Relaxed crystal structures

Ce2Ni5Zn2 (R-3m), relaxed in PBE:
{"group": "R-3m", "cell": {"a": 5.046, "c": 37.378}, "sites": [["Ce", "6c", 0, 0, 0.3545], ["Ce", "6c", 0, 0, 0.443], ["Ni", "6c", 0, 0, 0.1107], ["Ni", "6c", 0, 0, 0.2229], ["Ni", "18h", 0.166, 0.834, 0.7232], ["Zn", "3a", 0, 0, 0], ["Zn", "9d", 0.5, 0, 0.5]]}

Ni2ZnSn (Fm-3m), relaxed in PBE:
{"group": "Fm-3m", "cell": {"a": 6.066}, "sites": [["Ni", "8c", 0.25, 0.25, 0.25], ["Zn", "4a", 0, 0, 0], ["Sn", "4b", 0.5, 0.5, 0.5]]}

NaZnBi (P4/nmm), relaxed in PBE:
{"group": "P4/nmm", "origin": 2, "cell": {"a": 4.603, "c": 7.603}, "sites": [["Zn", "2a", 0.75, 0.25, 0], ["Bi", "2c", 0.25, 0.25, 0.23], ["Na", "2c", 0.25, 0.25, 0.6696]]}

K4ZnBi2 (R-3m), relaxed in PBE:
{"group": "R-3m", "cell": {"a": 6.147, "c": 29.677}, "sites": [["Zn", "3a", 0, 0, 0], ["Bi", "6c", 0, 0, 0.0873], ["K", "6c", 0, 0, 0.2097], ["K", "6c", 0, 0, 0.3816]]}

K2Pt2Zn (Ibam), relaxed in PBE:
{"group": "Ibam", "cell": {"a": 6.783, "b": 13.393, "c": 6.577}, "sites": [["Zn", "4a", 0, 0, 0.25], ["Pt", "8j", 0.158, 0.113, 0], ["K", "8j", 0.1617, 0.3626, 0]]}

Cs3Au5Zn (P4/mmm), no spin, relaxed in PBE:
{"group": "P4/mmm", "cell": {"a": 7.635, "c": 6.946}, "sites": [["Cs", "1a", 0, 0, 0], ["Cs", "2e", 0, 0.5, 0.5], ["Au", "1b", 0, 0, 0.5], ["Au", "4n", 0.1743, 0.5, 0], ["Zn", "1c", 0.5, 0.5, 0]]}

Cs2ZnSn4 (Pmmn), relaxed in PBE:
{"group": "Pmmn", "origin": 2, "cell": {"a": 6.767, "b": 13.509, "c": 6.154}, "sites": [["Zn", "2a", 0.25, 0.25, 0.5185], ["Sn", "4f", 0.5204, 0.25, 0.1793], ["Sn", "4e", 0.25, 0.3645, 0.8992], ["Cs", "4e", 0.25, 0.5705, 0.3457]]}

Cs2ZnSn4 (C2), relaxed in PBE:
{"group": "C2", "cell": {"a": 8.517, "b": 13.505, "c": 6.36, "beta": 113.95}, "sites": [["Zn", "2a", 0, 0, 0], ["Sn", "4c", 0.1437, 0.0831, 0.7256], ["Sn", "4c", 0.1419, 0.9158, 0.4272], ["Cs", "2a", 0, 0.3286, 0], ["Cs", "2b", 0, 0.6302, 0.5]]}

Cs2ZnSn4 (P2/c), relaxed in PBE:
{"group": "P2/n", "cell": {"a": 8.368, "b": 13.413, "c": 6.37, "beta": 111.6}, "sites": [["Zn", "2e", 0.25, 0.2615, 0.25], ["Sn", "4g", 0.3922, 0.3477, 0.9679], ["Sn", "4g", 0.394, 0.1791, 0.6716], ["Cs", "2e", 0.25, 0.5864, 0.25], ["Cs", "2f", 0.25, 0.8872, 0.75]]}
